Relaxed crystal structures

PdCrF6 (P-1), relaxed in r2SCAN+U:
{"group": "P-1", "cell": {"a": 4.886, "b": 4.906, "c": 5.301, "alpha": 63.34, "beta": 89.69, "gamma": 61.19}, "sites": [["Pd", "1a", 0, 0, 0], ["Cr", "1f", 0.5, 0, 0.5], ["F", "2i", 0.1105, 0.1502, 0.253], ["F", "2i", 0.2518, 0.1564, 0.7423], ["F", "2i", 0.4268, 0.4607, 0.2674]]}
